Relaxed point defects in PbTe (Fm-3m)

Each is one defect in a periodic cell, named by the atoms that it adds and removes. Nearby atoms may have rearranged, and its site needn't be the most stable one. Unless it was free, the lattice is the bulk crystal's, which may come from another functional.

One Te vacancy (Pb27Te26, charge +2), relaxed in r2SCAN:
53
Lattice="9.8044 0 -9.8044 0 9.8044 -9.8044 9.8044 9.8044 0" pbc="T T T"
Te 9.825 9.821 -16.365
Pb 19.561 16.396 -16.353
Pb 6.593 9.745 -16.333
Te 16.316 16.322 -16.338
Te 9.821 6.521 -13.103
Te 6.536 9.811 -13.081
Pb 9.799 9.778 -13.068
Te 13.084 9.813 -13.103
Te 9.825 13.066 -13.108
Te 16.323 13.07 -13.095
Te 13.085 16.321 -13.106
Pb 6.57 6.553 -13.046
Pb 13.089 6.589 -13.017
Pb 3.28 9.746 -13.019
Pb 6.61 13.071 -13.003
Pb 19.555 13.068 -13.024
Pb 13.083 13.07 -12.857
Pb 6.595 3.267 -9.858
Pb 3.266 6.595 -9.857
Pb 13.069 9.75 -9.86
Pb 9.734 13.075 -9.882
Te 9.818 3.263 -9.801
Te 6.514 6.525 -9.794
Te 13.055 6.518 -9.793
Pb 9.785 6.553 -9.833
Te 3.253 9.82 -9.792
Pb 6.547 9.782 -9.814
Te 9.794 9.811 -9.822
Te 16.322 9.811 -9.793
Te 6.511 13.069 -9.792
Te 13.076 13.074 -9.801
Te 9.796 16.328 -9.821
Te 6.53 3.262 -6.555
Te 9.822 6.512 -6.564
Pb 3.279 3.263 -6.538
Pb 9.573 3.267 -6.547
Te 3.263 6.518 -6.547
Pb 6.596 6.588 -6.524
Pb 13.081 6.793 -6.536
Pb 3.272 9.545 -6.541
Pb 9.753 9.744 -6.549
Te 6.514 9.814 -6.531
Te 13.072 9.814 -6.545
Pb 6.755 13.069 -6.531
Te 9.82 13.068 -6.542
Te 3.257 3.265 -3.286
Te 6.538 6.525 -3.271
Pb 9.804 6.557 -3.262
Te 9.822 9.808 -3.302
Pb 6.568 9.786 -3.242
Pb 3.265 3.268 -0.227
Pb 6.552 6.558 -0.006
Pb 9.787 9.785 -0.033

One Pb vacancy (Pb26Te27, charge -2), relaxed in r2SCAN:
53
Lattice="9.8044 0 -9.8044 0 9.8044 -9.8044 9.8044 9.8044 0" pbc="T T T"
Te 9.803 9.803 -16.302
Te 13.068 13.073 -16.349
Te 16.331 16.33 -16.324
Te 9.824 6.521 -13.08
Pb 6.551 6.552 -13.059
Pb 13.054 6.557 -13.075
Te 6.541 9.807 -13.079
Pb 9.78 9.804 -13.094
Te 13.116 9.806 -13.108
Pb 6.56 13.057 -13.051
Te 9.822 13.096 -13.084
Pb 13.062 13.051 -13.067
Te 16.356 13.081 -13.067
Te 13.099 16.333 -13.088
Pb 9.811 3.226 -13.011
Pb 6.597 3.222 -9.801
Te 9.812 3.321 -9.802
Te 6.536 6.517 -9.792
Pb 9.794 6.498 -9.814
Te 13.092 6.515 -9.814
Te 3.317 9.805 -9.806
Pb 6.518 9.799 -9.832
Te 9.808 9.801 -9.804
Pb 13.092 9.806 -9.797
Te 16.313 9.805 -9.802
Te 6.531 13.094 -9.792
Pb 9.809 13.111 -9.799
Te 13.091 13.09 -9.817
Te 9.807 16.298 -9.803
Pb 13.008 16.386 -9.823
Pb 9.797 3.223 -6.586
Pb 13.036 6.543 -6.57
Pb 6.535 6.552 -6.556
Pb 3.212 9.796 -6.587
Pb 16.385 9.798 -6.607
Pb 13.047 13.054 -6.562
Pb 9.789 16.381 -6.601
Te 6.525 3.272 -6.522
Te 3.267 6.526 -6.542
Te 9.798 6.513 -6.521
Te 6.506 9.802 -6.5
Pb 9.809 9.804 -6.516
Te 13.083 9.802 -6.53
Pb 6.545 13.043 -6.549
Te 9.796 13.09 -6.52
Te 3.291 3.28 -3.288
Te 6.557 6.535 -3.256
Te 9.814 9.808 -3.295
Pb 9.804 6.582 -3.225
Pb 6.569 9.804 -3.241
Pb 13.009 9.804 -3.22
Pb 3.216 3.223 -0.012
Pb 6.58 6.579 -0.004

One interstitial Te atom (Pb27Te28, charge -2), relaxed in r2SCAN:
55
Lattice="9.8044 0 -9.8044 0 9.8044 -9.8044 9.8044 9.8044 0" pbc="T T T"
Te 12.774 12.869 -16.649
Te 16.617 16.577 -16.631
Pb 13.054 9.811 -16.364
Te 9.823 9.795 -16.341
Te 14.706 14.657 -14.683
Te 9.866 6.525 -13.078
Te 6.516 9.767 -13.094
Pb 9.807 9.797 -13.083
Te 13.062 9.864 -13.059
Te 9.695 13.054 -13.074
Pb 6.716 6.535 -12.906
Pb 12.869 13.084 -12.866
Te 16.659 12.851 -12.769
Te 12.765 16.584 -12.796
Te 13.069 6.528 -9.863
Te 6.534 13.056 -9.906
Pb 9.804 0.017 -9.807
Te 9.805 3.25 -9.802
Te 6.529 6.522 -9.756
Pb 9.807 6.542 -9.8
Te 3.271 9.796 -9.79
Pb 6.526 9.794 -9.806
Te 9.803 9.783 -9.807
Pb 13.077 9.793 -9.811
Te 16.336 9.794 -9.822
Pb 9.803 13.062 -9.801
Te 9.798 16.32 -9.804
Pb 6.566 3.231 -9.748
Pb 3.225 6.566 -9.74
Te 13.075 13.058 -9.695
Pb 12.929 6.537 -6.689
Pb 6.727 13.093 -6.718
Pb 6.538 0.026 -6.557
Pb 9.753 3.237 -6.565
Pb 0.069 6.563 -6.579
Te 6.553 9.861 -6.551
Pb 3.313 3.257 -6.492
Te 6.513 3.314 -6.512
Te 3.318 6.52 -6.495
Pb 6.504 6.533 -6.498
Te 9.756 6.525 -6.535
Pb 9.796 9.796 -6.531
Te 13.095 9.784 -6.517
Te 9.911 13.057 -6.536
Pb 3.257 0.025 -3.263
Te 3.301 3.314 -3.296
Pb 6.497 3.25 -3.306
Pb 3.306 6.534 -3.309
Te 6.477 6.506 -3.326
Pb 6.552 9.8 -3.257
Te 9.788 9.795 -3.27
Pb 0.067 3.236 -3.242
Pb 9.724 6.566 -3.223
Pb 3.243 3.235 -0.059
Pb 6.578 6.565 -0.072

One interstitial Pb atom (Pb28Te27, charge +4), loosely relaxed in r2SCAN:
55
Lattice="9.8044 0 -9.8044 0 9.8044 -9.8044 9.8044 9.8044 0" pbc="T T T"
Te 16.574 16.319 -16.592
Pb 9.781 13.017 -16.37
Te 9.821 9.78 -16.331
Pb 13.074 9.813 -16.333
Te 13.113 13.093 -16.292
Pb 14.734 15.083 -14.678
Te 9.84 6.511 -13.073
Pb 13.07 6.529 -13.062
Te 13.078 9.737 -13.062
Pb 9.809 9.822 -13.085
Te 6.542 9.852 -13.068
Te 9.748 13.057 -13.073
Te 16.33 13.063 -13.09
Pb 12.807 12.814 -12.831
Te 12.86 16.319 -12.803
Pb 6.914 6.865 -12.708
Te 6.539 13.059 -9.865
Te 9.81 3.272 -9.801
Te 6.536 6.517 -9.774
Pb 9.802 6.504 -9.811
Te 13.08 6.519 -9.821
Te 3.28 9.781 -9.783
Pb 6.524 9.823 -9.804
Te 9.811 9.769 -9.799
Pb 13.058 9.816 -9.811
Te 16.343 9.776 -9.815
Pb 3.24 13.011 -9.822
Pb 9.787 13.037 -9.824
Pb 16.329 13.009 -9.808
Te 9.813 16.329 -9.798
Pb 3.222 6.541 -9.681
Te 13.078 13.063 -9.741
Pb 12.719 6.84 -6.883
Pb 6.773 12.819 -6.807
Te 6.563 3.25 -6.55
Pb 0.096 6.546 -6.576
Pb 16.369 9.792 -6.589
Pb 3.288 3.283 -6.515
Te 3.34 6.547 -6.451
Pb 6.538 6.533 -6.544
Te 9.782 6.517 -6.535
Te 6.544 9.74 -6.535
Pb 9.792 9.818 -6.549
Te 13.08 9.848 -6.526
Te 9.864 13.062 -6.532
Pb 6.49 3.29 -3.321
Te 6.474 6.538 -3.344
Pb 6.523 9.804 -3.288
Te 9.8 9.777 -3.266
Pb 9.805 13.015 -3.278
Te 3.258 3.25 -3.241
Pb 9.716 6.545 -3.25
Pb 13.025 9.79 -3.233
Pb 6.565 6.541 -0.119
Pb 9.795 9.794 -0.012

One interstitial Pb atom (Pb28Te27, charge +2), relaxed in r2SCAN:
55
Lattice="9.8044 0 -9.8044 0 9.8044 -9.8044 9.8044 9.8044 0" pbc="T T T"
Pb 13.057 13.049 -19.599
Te 16.51 16.5 -16.507
Te 12.973 12.875 -16.436
Pb 9.809 13.045 -16.356
Te 9.811 9.807 -16.34
Pb 14.712 14.806 -14.698
Te 9.833 6.541 -13.063
Te 6.54 9.819 -13.069
Pb 9.805 9.813 -13.071
Te 13.063 9.767 -13.062
Te 9.777 13.065 -13.067
Te 16.45 12.875 -12.978
Te 12.899 16.508 -12.905
Pb 6.841 6.811 -12.78
Pb 12.809 12.8 -12.812
Pb 9.802 0.009 -9.807
Te 9.808 3.284 -9.801
Te 6.545 6.543 -9.78
Pb 9.804 6.536 -9.804
Te 13.066 6.544 -9.831
Pb 3.238 6.563 -9.796
Te 3.271 9.81 -9.799
Pb 6.539 9.814 -9.805
Te 9.808 9.818 -9.802
Pb 13.067 9.812 -9.807
Te 16.345 9.809 -9.812
Pb 16.362 13.045 -9.816
Te 6.543 13.065 -9.834
Pb 9.806 13.062 -9.799
Te 13.069 13.066 -9.781
Te 9.807 16.355 -9.805
Pb 12.773 6.793 -6.834
Pb 6.796 12.794 -6.798
Pb 6.568 0.033 -6.576
Pb 0.011 6.563 -6.565
Pb 3.246 9.748 -6.56
Pb 3.318 3.287 -6.483
Te 6.518 3.288 -6.522
Te 3.304 6.482 -6.508
Pb 6.48 6.494 -6.484
Te 9.775 6.539 -6.544
Te 6.546 9.758 -6.548
Pb 9.801 9.812 -6.542
Te 13.073 9.804 -6.54
Te 9.829 13.063 -6.54
Te 3.288 3.29 -3.285
Pb 6.48 3.3 -3.324
Pb 3.324 6.498 -3.322
Te 6.502 6.487 -3.305
Pb 6.55 9.752 -3.255
Te 9.799 9.808 -3.265
Pb 3.228 0.041 -3.239
Pb 9.788 6.569 -3.239
Pb 9.803 13.044 -3.246
Pb 6.564 6.566 -0.013

One interstitial Pb atom (Pb28Te27, charge +3, atomic moments summing to 0.6 μB), loosely relaxed in r2SCAN:
55
Lattice="9.8044 0 -9.8044 0 9.8044 -9.8044 9.8044 9.8044 0" pbc="T T T"
Te 16.559 16.403 -16.549
Te 9.832 9.8 -16.327
Te 13.07 12.987 -16.336
Pb 14.741 14.966 -14.672
Te 9.843 6.528 -13.063
Te 6.545 9.839 -13.068
Pb 9.791 9.824 -13.092
Te 9.758 13.058 -13.06
Te 13.072 9.75 -13.043
Te 16.389 12.972 -13.034
Pb 12.792 12.813 -12.837
Te 12.874 16.4 -12.844
Pb 6.886 6.855 -12.73
Te 6.552 13.058 -9.856
Te 9.821 3.276 -9.793
Te 6.546 6.528 -9.774
Pb 9.801 6.515 -9.808
Te 13.081 6.532 -9.813
Te 3.286 9.801 -9.773
Pb 6.518 9.821 -9.821
Te 9.818 9.795 -9.793
Pb 13.051 9.812 -9.81
Te 16.349 9.796 -9.817
Pb 9.782 13.045 -9.827
Pb 16.328 13.029 -9.823
Te 9.816 16.341 -9.795
Pb 3.22 6.55 -9.72
Te 13.083 13.059 -9.75
Pb 12.749 6.815 -6.851
Pb 6.766 12.815 -6.823
Pb 9.784 3.228 -6.575
Pb 0.073 6.553 -6.582
Pb 9.793 9.815 -6.557
Pb 16.366 9.802 -6.606
Pb 3.287 3.286 -6.512
Te 6.556 3.258 -6.538
Te 3.34 6.52 -6.455
Pb 6.515 6.511 -6.522
Te 9.787 6.531 -6.531
Pb 3.255 9.775 -6.544
Te 6.564 9.753 -6.54
Te 13.091 9.823 -6.516
Te 9.857 13.059 -6.528
Pb 6.466 3.301 -3.347
Pb 3.289 6.509 -3.28
Te 6.48 6.521 -3.33
Pb 6.515 9.776 -3.292
Te 9.797 9.797 -3.261
Pb 9.797 13.03 -3.282
Te 3.273 3.259 -3.246
Pb 9.734 6.559 -3.241
Pb 13.006 9.801 -3.238
Pb 6.568 6.553 -0.079
Pb 3.231 3.229 -0.013
Pb 9.787 9.801 -0.019

One interstitial Pb atom (Pb28Te27, charge +1, atomic moments summing to 0.5 μB), loosely relaxed in r2SCAN:
55
Lattice="9.8044 0 -9.8044 0 9.8044 -9.8044 9.8044 9.8044 0" pbc="T T T"
Te 12.952 12.898 -16.459
Te 16.545 16.496 -16.545
Pb 9.815 13.029 -16.366
Te 9.812 9.809 -16.339
Pb 14.74 14.889 -14.661
Te 9.86 6.541 -13.079
Te 6.535 9.847 -13.075
Pb 9.798 9.81 -13.076
Te 13.062 9.773 -13.061
Te 9.78 13.055 -13.067
Te 16.474 12.883 -12.952
Pb 12.858 12.819 -12.866
Te 12.858 16.504 -12.879
Pb 6.843 6.821 -12.772
Te 9.805 3.272 -9.808
Te 6.526 6.543 -9.757
Pb 9.796 6.533 -9.81
Te 13.077 6.544 -9.835
Te 3.271 9.812 -9.796
Pb 6.531 9.81 -9.811
Te 9.808 9.823 -9.802
Pb 13.064 9.81 -9.811
Te 16.343 9.816 -9.813
Pb 19.603 9.809 -9.81
Pb 3.244 13.031 -9.79
Pb 16.356 13.039 -9.813
Te 6.542 13.055 -9.827
Pb 9.804 13.066 -9.804
Te 13.068 13.053 -9.776
Pb 13.037 16.35 -9.781
Te 9.807 16.354 -9.801
Pb 12.778 6.787 -6.827
Pb 6.745 12.819 -6.746
Pb 6.566 0.021 -6.58
Pb 0.033 6.546 -6.57
Pb 3.243 9.759 -6.563
Te 6.547 9.773 -6.551
Pb 3.326 3.294 -6.478
Te 6.528 3.281 -6.529
Te 3.32 6.489 -6.491
Pb 6.497 6.476 -6.499
Te 9.775 6.541 -6.536
Pb 9.798 9.806 -6.545
Te 13.077 9.823 -6.534
Te 9.834 13.052 -6.543
Te 3.284 3.286 -3.271
Pb 6.479 3.297 -3.332
Pb 3.305 6.479 -3.316
Te 6.49 6.49 -3.314
Pb 6.542 9.748 -3.261
Te 9.795 9.816 -3.266
Pb 9.804 13.038 -3.25
Pb 3.224 0.024 -3.238
Pb 9.767 6.55 -3.236
Pb 6.569 6.548 -0.032

Te in place of one Pb atom (Pb26Te28, charge +1, atomic moments summing to 0.6 μB), relaxed in r2SCAN:
54
Lattice="9.8044 0 -9.8044 0 9.8044 -9.8044 9.8044 9.8044 0" pbc="T T T"
Pb 16.386 16.377 -19.561
Te 9.851 9.87 -19.437
Te 9.708 9.802 -16.586
Te 12.994 13.055 -16.423
Te 16.282 16.319 -16.436
Pb 16.387 13.08 -16.284
Pb 13.164 16.334 -16.283
Pb 9.878 13.155 -16.244
Te 6.501 9.785 -13.186
Te 12.982 9.783 -13.172
Te 16.278 13.049 -13.161
Te 9.742 6.528 -13.13
Te 9.745 13.033 -13.132
Te 13.006 16.32 -13.148
Pb 6.607 6.541 -13.03
Pb 3.385 9.807 -13.03
Pb 16.401 9.814 -12.993
Pb 6.606 13.084 -13.028
Pb 13.161 13.084 -13.031
Pb 9.889 16.365 -12.986
Pb 9.868 9.816 -12.896
Te 9.723 3.022 -9.852
Te 6.499 6.496 -9.899
Te 12.987 6.515 -9.883
Te 3.351 9.787 -9.899
Te 16.164 9.789 -9.877
Te 6.495 13.054 -9.896
Te 12.988 13.061 -9.885
Te 9.733 16.471 -9.853
Pb 6.549 3.242 -9.755
Pb 3.389 6.551 -9.76
Pb 6.535 9.809 -9.752
Te 9.747 9.827 -9.838
Pb 13.108 9.81 -9.774
Pb 3.39 13.079 -9.76
Pb 9.884 6.684 -9.71
Pb 9.893 13.167 -9.709
Te 6.477 3.251 -6.628
Te 3.197 6.525 -6.621
Te 9.732 6.548 -6.602
Te 6.473 9.785 -6.613
Te 12.983 9.791 -6.62
Te 9.73 13.048 -6.596
Pb 3.364 3.292 -6.475
Pb 6.589 6.543 -6.481
Pb 3.384 9.809 -6.504
Pb 16.32 9.811 -6.526
Pb 0.079 6.492 -6.449
Pb 9.897 9.821 -6.346
Te 6.477 6.523 -3.358
Te 3.204 3.247 -3.345
Pb 0.088 3.269 -3.221
Pb 3.355 6.539 -3.224
Te 9.753 9.792 -3.222

Pb in place of one Te atom (Pb28Te26, charge -2), loosely relaxed in r2SCAN:
54
Lattice="9.8044 0 -9.8044 0 9.8044 -9.8044 9.8044 9.8044 0" pbc="T T T"
Pb 9.824 9.819 -19.598
Pb 13.081 13.078 -19.417
Pb 16.145 13.069 -16.355
Te 16.371 16.355 -16.36
Te 9.787 9.795 -16.323
Pb 13.072 9.968 -16.341
Pb 9.986 13.074 -16.34
Pb 13.074 13.06 -16.335
Pb 13.069 16.152 -16.346
Pb 13.059 13.072 -13.255
Te 6.528 9.793 -13.085
Pb 9.813 9.821 -13.088
Pb 16.315 9.813 -13.1
Te 16.355 13.069 -13.064
Pb 9.813 16.322 -13.092
Pb 16.32 16.329 -13.097
Te 9.785 6.55 -13.045
Te 13.06 9.788 -13.042
Te 9.77 13.079 -13.035
Te 13.057 16.356 -13.047
Te 9.806 3.275 -9.813
Pb 3.274 6.52 -9.787
Pb 9.825 6.536 -9.795
Te 6.572 6.551 -9.829
Te 13.102 6.556 -9.825
Te 3.295 9.797 -9.824
Pb 6.532 9.823 -9.798
Te 9.828 9.802 -9.788
Pb 13.08 9.829 -9.779
Te 16.372 9.791 -9.831
Te 6.581 13.077 -9.838
Pb 9.844 13.078 -9.768
Te 13.093 13.079 -9.802
Pb 16.332 13.073 -9.803
Pb 6.526 16.326 -9.802
Te 9.828 16.356 -9.785
Te 6.571 9.788 -6.554
Te 6.547 3.264 -6.546
Pb 0.021 6.517 -6.539
Te 3.274 6.522 -6.534
Pb 6.506 6.509 -6.548
Te 9.786 6.555 -6.518
Pb 9.832 9.827 -6.539
Te 13.08 9.814 -6.533
Pb 16.314 9.822 -6.547
Te 9.807 13.078 -6.522
Pb 13.07 13.066 -6.534
Te 3.256 3.264 -3.259
Pb 6.492 3.266 -3.313
Pb 3.262 6.512 -3.297
Te 6.528 6.544 -3.282
Pb 13.064 9.82 -3.294
Pb 9.808 13.07 -3.277
Te 9.782 9.793 -3.244

Te in place of one Pb atom (Pb63Te65, charge +2), relaxed in r2SCAN:
128
Lattice="-13.0725 0 13.0725 0 13.0725 13.0725 -13.0725 13.0725 0" pbc="T T T"
Pb -9.784 9.784 0.004
Te -13.069 13.077 0.005
Te -13.076 13.074 3.088
Pb -6.536 3.279 3.277
Te -3.267 3.268 3.267
Pb -9.791 6.534 3.283
Te -6.535 6.537 3.265
Pb -3.276 6.541 3.278
Pb -13.069 9.782 3.288
Te -9.804 9.804 3.268
Pb -6.53 9.797 3.279
Pb -9.778 13.074 3.294
Pb -6.535 0.001 6.537
Pb -9.795 3.278 6.539
Te -6.536 3.266 6.536
Pb -3.275 3.279 6.536
Pb -13.071 6.535 6.538
Te -9.807 6.537 6.538
Pb -6.535 6.539 6.538
Te -3.264 6.537 6.536
Pb 0.001 6.539 6.539
Te -13.072 9.81 6.537
Pb -9.794 9.796 6.544
Te -6.536 9.807 6.537
Pb -3.274 9.796 6.535
Te -16.33 13.073 6.528
Te -9.807 13.072 6.538
Pb -6.532 13.073 6.54
Te -13.072 16.335 6.537
Pb -13.064 13.073 6.617
Pb -9.785 0.001 9.783
Te -9.804 3.267 9.806
Pb -6.536 3.279 9.797
Te -13.074 6.529 9.816
Pb -9.793 6.539 9.798
Te -6.537 6.537 9.808
Pb -3.279 6.535 9.792
Te -16.335 9.811 9.809
Pb -13.072 9.783 9.792
Te -9.812 9.813 9.816
Pb -6.536 9.795 9.797
Te -3.269 9.803 9.803
Te -19.615 13.072 9.816
Pb -16.368 13.073 9.776
Te -13.076 13.072 9.78
Pb -9.786 13.073 9.794
Te -6.532 13.073 9.814
Te -16.336 16.335 9.81
Te -9.814 16.332 9.816
Pb -13.074 16.362 9.791
Te -13.075 19.614 9.817
Pb -13.071 22.861 9.79
Te -13.072 3.099 13.072
Pb -19.607 6.539 13.074
Te -16.329 6.53 13.07
Te -9.814 6.533 13.075
Pb -6.534 6.54 13.073
Pb -13.07 6.607 13.076
Te -19.61 9.815 13.074
Pb -16.353 9.786 13.071
Te -13.072 9.792 13.073
Pb -9.785 9.785 13.078
Te -6.531 9.816 13.071
Pb -3.283 9.79 13.072
Te -23.056 13.075 13.07
Pb -19.531 13.076 13.081
Te -16.365 13.073 13.068
Pb -13.068 13.074 13.077
Te -9.778 13.075 13.078
Pb -6.599 13.078 13.07
Te -3.096 13.073 13.073
Te -19.608 16.337 13.073
Te -6.538 16.337 13.073
Pb -22.853 16.367 13.077
Pb -16.355 16.366 13.07
Te -13.071 16.354 13.075
Pb -9.789 16.364 13.077
Pb -3.291 16.359 13.071
Pb -13.069 19.549 13.076
Te -16.328 19.616 13.07
Te -9.815 19.614 13.076
Te -13.074 23.044 13.072
Te -13.07 6.533 16.33
Te -16.33 9.814 16.332
Te -9.808 9.815 16.337
Te -19.607 13.072 16.337
Te -6.528 13.074 16.328
Te -22.872 16.344 16.346
Te -16.329 16.332 16.331
Te -9.809 16.333 16.337
Pb -19.601 16.351 16.35
Te -19.608 19.609 16.337
Te -13.069 19.615 16.329
Te -16.34 22.878 16.34
Pb -13.07 3.295 16.364
Pb -13.067 9.785 16.36
Pb -16.352 13.075 16.357
Te -13.067 13.074 16.367
Pb -9.771 13.074 16.374
Pb -3.292 13.074 16.36
Pb -13.069 16.363 16.357
Pb -22.864 19.616 16.355
Pb -16.348 19.607 16.351
Pb -19.607 22.869 16.351
Pb -13.076 13.075 19.547
Te -13.072 9.815 19.613
Te -16.332 13.073 19.611
Te -9.816 13.073 19.618
Te -19.609 16.338 19.609
Te -13.073 16.333 19.61
Pb -22.868 16.35 19.618
Pb -16.347 16.351 19.604
Te -22.88 19.609 19.61
Pb -19.607 19.609 19.611
Te -16.337 19.609 19.608
Pb -22.866 22.868 19.612
Te -19.609 22.879 19.609
Pb -16.347 22.868 19.61
Pb -16.353 13.073 22.862
Te -16.342 16.342 22.875
Pb -19.612 16.351 22.87
Pb -13.072 16.354 22.856
Pb -22.866 19.606 22.87
Te -19.609 19.609 22.881
Pb -16.351 19.613 22.866
Te -22.877 22.878 22.877
Pb -19.606 22.867 22.87
Te -13.071 13.072 23.046
